Relaxed structures: Nb(110) on Ti2N(101) (anti-rutile structure)

The metal film is strained to fit the substrate, and the learned potential PET-MAD placed it. DFT then relaxed the substrate's upper half and the film's two nearest planes, with the rest of the film rigid.

The substrate's slab alone (24 N and 48 Ti atoms), relaxed in r2SCAN+rVV10:
72
Lattice="-5.7764 0 0 0 -14.7748 0 0 0 28.867" pbc="T T F"
Ti -4.244 -11.367 5.503
Ti -1.361 -10.8 5.5
Ti -4.244 -6.443 5.503
Ti -1.361 -5.875 5.5
Ti -4.244 -1.518 5.503
Ti -1.361 -0.95 5.5
N -3.103 -14.718 5.941
N -0.214 -12.368 5.941
N -3.103 -9.793 5.941
N -0.214 -7.443 5.941
N -3.103 -4.868 5.941
N -0.214 -2.518 5.941
Ti -4.846 -13.869 6.745
Ti -1.957 -13.219 6.743
Ti -4.846 -8.944 6.745
Ti -1.957 -8.294 6.743
Ti -4.846 -4.019 6.745
Ti -1.957 -3.369 6.743
Ti -0.134 -11.336 7.863
Ti -3.022 -10.827 7.863
Ti -0.134 -6.412 7.863
Ti -3.022 -5.902 7.863
Ti -0.134 -1.486 7.863
Ti -3.022 -0.977 7.863
N -4.722 -14.768 8.602
N -1.834 -12.32 8.602
N -4.722 -9.843 8.602
N -1.834 -7.395 8.602
N -4.722 -4.918 8.602
N -1.834 -2.47 8.602
Ti -0.598 -13.774 9.362
Ti -3.486 -13.313 9.362
Ti -0.598 -8.849 9.362
Ti -3.486 -8.388 9.362
Ti -0.598 -3.924 9.362
Ti -3.486 -3.463 9.362
Ti -1.754 -11.331 10.425
Ti -4.642 -10.833 10.425
Ti -1.754 -6.406 10.425
Ti -4.642 -5.908 10.425
Ti -1.754 -1.481 10.425
Ti -4.642 -0.983 10.425
N -3.422 -12.307 11.172
N -0.534 -9.856 11.172
N -3.422 -7.383 11.172
N -0.534 -4.931 11.172
N -3.422 -2.458 11.172
N -0.534 -0.007 11.172
Ti -2.249 -13.817 11.903
Ti -5.137 -13.272 11.903
Ti -2.249 -8.892 11.903
Ti -5.137 -8.347 11.903
Ti -2.249 -3.967 11.903
Ti -5.137 -3.422 11.903
Ti -3.288 -11.422 13.038
Ti -0.4 -10.742 13.037
Ti -3.288 -6.497 13.038
Ti -0.4 -5.817 13.037
Ti -3.288 -1.572 13.038
Ti -0.4 -0.892 13.037
N -5.045 -12.254 13.834
N -2.157 -9.911 13.834
N -5.045 -7.329 13.834
N -2.157 -4.986 13.834
N -5.045 -2.404 13.834
N -2.157 -0.061 13.834
Ti -3.919 -13.844 14.258
Ti -1.034 -13.243 14.257
Ti -3.919 -8.919 14.258
Ti -1.034 -8.319 14.257
Ti -3.919 -3.994 14.258
Ti -1.034 -3.393 14.257

The strained film alone (44 Nb atoms), relaxed in r2SCAN+rVV10:
44
Lattice="-5.7764 0 0 0 -14.7748 0 0 0 28.867" pbc="T T F"
Nb -2.361 -14.046 16.605
Nb -5.511 -12.703 16.605
Nb -2.886 -11.36 16.605
Nb -0.26 -10.017 16.605
Nb -3.411 -8.674 16.605
Nb -0.785 -7.331 16.605
Nb -3.936 -5.987 16.605
Nb -1.31 -4.644 16.605
Nb -4.461 -3.301 16.605
Nb -1.835 -1.958 16.605
Nb -4.986 -0.615 16.605
Nb -0.785 -14.717 18.82
Nb -3.936 -13.374 18.82
Nb -1.311 -12.031 18.82
Nb -4.461 -10.688 18.82
Nb -1.836 -9.345 18.82
Nb -4.986 -8.002 18.82
Nb -2.361 -6.658 18.82
Nb -5.512 -5.315 18.82
Nb -2.886 -3.972 18.82
Nb -0.26 -2.629 18.82
Nb -3.411 -1.286 18.82
Nb -2.36 -14.044 21.163
Nb -5.511 -12.701 21.163
Nb -2.886 -11.358 21.163
Nb -0.26 -10.015 21.163
Nb -3.411 -8.671 21.163
Nb -0.785 -7.328 21.163
Nb -3.936 -5.985 21.163
Nb -1.31 -4.642 21.163
Nb -4.461 -3.299 21.163
Nb -1.835 -1.956 21.163
Nb -4.986 -0.613 21.163
Nb -0.785 -14.716 23.493
Nb -3.936 -13.373 23.493
Nb -1.31 -12.03 23.493
Nb -4.461 -10.686 23.493
Nb -1.835 -9.343 23.493
Nb -4.986 -8 23.493
Nb -2.36 -6.657 23.493
Nb -5.511 -5.314 23.493
Nb -2.886 -3.971 23.493
Nb -0.26 -2.627 23.493
Nb -3.411 -1.284 23.493
